Relaxed surfaces of CaNi2Si2 (I4/mmm)

Miller indices refer to the conventional cell with roughly a = 4.0 Å, c = 9.6 Å. A slab's termination, or an adsorbate's site, needn't be the most stable one. Unless it was free, the lattice is the bulk crystal's, which may come from another functional.

A (103) slab (4 Ca, 8 Ni and 8 Si atoms), relaxed in r2SCAN:
20
Lattice="3.9604 0 0 -1.9802 7.6531 0 0 0 23.7588" pbc="T T F"
Ni 1.98 1.516 7.818
Si 0 6.978 8.018
Ca 1.98 4.65 8.098
Si 0 2.324 8.397
Ni 0 0.052 8.768
Ni 0 6.074 10.062
Si 0 3.818 10.359
Ca 1.98 1.529 10.644
Si 1.98 6.826 10.903
Ni 1.98 4.563 11.23
Ni 0 3.025 12.529
Si 0 0.763 12.855
Ca 0 6.06 13.115
Si 1.98 3.77 13.4
Ni 1.98 1.515 13.697
Ni 1.98 7.536 14.991
Si 1.98 5.265 15.362
Si 1.98 0.611 15.741
Ca 0 2.939 15.66
Ni 0 6.072 15.941

A (103) slab with H added as an adsorbate (8 Ca, 1 H, 16 Ni and 16 Si atoms), relaxed in r2SCAN with the first 20 atoms held:
41
Lattice="1.9802 7.6531 0 -7.9207 0 0 0 0 23.7588" pbc="T T F"
Ni -5.941 1.516 6.568
Ni -1.98 1.516 6.568
Ca -5.941 4.65 6.848
Ca -1.98 4.65 6.848
Si -3.96 6.978 6.768
Si 0 6.978 6.768
Si -3.96 2.324 7.147
Si 0 2.324 7.147
Ni -3.96 0.052 7.518
Ni 0 0.052 7.518
Ni -3.96 6.074 8.812
Ni 0 6.074 8.812
Si -3.96 3.818 9.109
Si 0 3.818 9.109
Ca -5.941 1.529 9.394
Ca -1.98 1.529 9.394
Si -5.941 6.826 9.653
Si -1.98 6.826 9.653
Ni -5.941 4.563 9.98
Ni -1.98 4.563 9.98
Ni -3.968 3.028 11.279
Ni 0.006 3.03 11.281
Si -3.95 0.76 11.597
Si -0.011 0.759 11.593
Ca -3.958 6.079 11.873
Ca -0.004 6.063 11.866
Si -1.983 3.744 12.167
Si -5.94 3.788 12.161
Ni -5.943 1.531 12.421
Ni -1.978 1.494 12.484
Ni -1.955 7.593 13.757
Ni 1.954 7.596 13.756
Si -5.948 5.305 14.102
Si -1.975 5.307 14.094
Ca -3.937 2.966 14.435
Ca -0.024 2.984 14.439
Si -5.941 0.627 14.457
Si -1.98 0.711 14.593
Ni -3.961 6.097 14.674
Ni 0 6.145 14.69
H -1.981 1.883 15.67

A (103) slab with H added as an adsorbate (8 Ca, 1 H, 16 Ni and 16 Si atoms), relaxed in r2SCAN with the first 20 atoms held:
41
Lattice="1.9802 7.6531 0 -7.9207 0 0 0 0 23.7588" pbc="T T F"
Ni -5.941 1.516 6.568
Ni -1.98 1.516 6.568
Ca -5.941 4.65 6.848
Ca -1.98 4.65 6.848
Si -3.96 6.978 6.768
Si 0 6.978 6.768
Si -3.96 2.324 7.147
Si 0 2.324 7.147
Ni -3.96 0.052 7.518
Ni 0 0.052 7.518
Ni -3.96 6.074 8.812
Ni 0 6.074 8.812
Si -3.96 3.818 9.109
Si 0 3.818 9.109
Ca -5.941 1.529 9.394
Ca -1.98 1.529 9.394
Si -5.941 6.826 9.653
Si -1.98 6.826 9.653
Ni -5.941 4.563 9.98
Ni -1.98 4.563 9.98
Ni -3.979 3.029 11.292
Ni -0.015 3.025 11.271
Si -3.966 0.764 11.624
Si -0.012 0.757 11.587
Ca 0 6.062 11.847
Ca -3.949 6.071 11.853
Si -1.985 3.759 12.147
Si -5.962 3.774 12.163
Ni -5.969 1.527 12.419
Ni -1.984 1.501 12.461
Ni -5.904 7.549 13.731
Ni -1.915 7.493 13.77
Si -1.966 5.24 14.108
Si -5.887 5.298 14.12
Ca -3.93 2.925 14.397
Ca 0.004 2.923 14.39
Si -5.886 0.621 14.465
Si -1.942 0.592 14.512
Ni 0.027 6.027 14.739
Ni -3.92 6.087 14.679
H 0.92 4.916 15.425

A (103) slab with N added as an adsorbate (8 Ca, 1 N, 16 Ni and 16 Si atoms), relaxed in r2SCAN with the first 20 atoms held:
41
Lattice="1.9802 7.6531 0 -7.9207 0 0 0 0 23.7588" pbc="T T F"
Ni -5.941 1.516 6.568
Ni -1.98 1.516 6.568
Ca -5.941 4.65 6.848
Ca -1.98 4.65 6.848
Si -3.96 6.978 6.768
Si 0 6.978 6.768
Si -3.96 2.324 7.147
Si 0 2.324 7.147
Ni -3.96 0.052 7.518
Ni 0 0.052 7.518
Ni -3.96 6.074 8.812
Ni 0 6.074 8.812
Si -3.96 3.818 9.109
Si 0 3.818 9.109
Ca -5.941 1.529 9.394
Ca -1.98 1.529 9.394
Si -5.941 6.826 9.653
Si -1.98 6.826 9.653
Ni -5.941 4.563 9.98
Ni -1.98 4.563 9.98
Ni -3.965 3.017 11.296
Ni 0.005 3.023 11.311
Si -3.964 0.767 11.57
Si 0.003 0.768 11.577
Ca -3.968 6.062 11.856
Ca 0.008 6.06 11.853
Si -1.986 3.763 12.141
Si -5.935 3.792 12.186
Ni -5.939 1.531 12.437
Ni -1.981 1.476 12.445
Ni -5.948 7.575 13.699
Ni -1.972 7.6 13.686
Si -1.985 5.352 14.038
Si -5.935 5.292 14.104
Si -5.942 0.629 14.455
Si -1.976 0.687 14.641
Ca -0.08 3.01 14.649
Ni -0.001 6.143 14.618
Ca -3.872 2.993 14.651
Ni -3.958 6.116 14.674
N -1.971 2.104 15.467

A (103) slab with N added as an adsorbate (8 Ca, 1 N, 16 Ni and 16 Si atoms), relaxed in r2SCAN with the first 20 atoms held:
41
Lattice="1.9802 7.6531 0 -7.9207 0 0 0 0 23.7588" pbc="T T F"
Ni -5.941 1.516 6.568
Ni -1.98 1.516 6.568
Ca -5.941 4.65 6.848
Ca -1.98 4.65 6.848
Si -3.96 6.978 6.768
Si 0 6.978 6.768
Si -3.96 2.324 7.147
Si 0 2.324 7.147
Ni -3.96 0.052 7.518
Ni 0 0.052 7.518
Ni -3.96 6.074 8.812
Ni 0 6.074 8.812
Si -3.96 3.818 9.109
Si 0 3.818 9.109
Ca -5.941 1.529 9.394
Ca -1.98 1.529 9.394
Si -5.941 6.826 9.653
Si -1.98 6.826 9.653
Ni -5.941 4.563 9.98
Ni -1.98 4.563 9.98
Ni -3.972 3.033 11.288
Ni -0.003 3.02 11.276
Si -3.977 0.763 11.591
Si -0.013 0.769 11.592
Ca -3.974 6.055 11.891
Ca 0.02 6.06 11.863
Si -5.96 3.758 12.135
Si -1.98 3.772 12.145
Ni -2.018 1.524 12.44
Ni -5.946 1.495 12.495
Ni -2.012 7.557 13.725
Ni 1.951 7.6 13.701
Si -1.922 5.259 14.048
Si -6.026 5.36 14.166
Si -5.972 0.536 14.531
Si -1.976 0.679 14.513
Ca -3.939 2.915 14.519
Ca 0.057 2.956 14.475
Ni -0.058 6.167 14.679
Ni -3.828 5.991 14.815
N -5.008 4.685 15.338
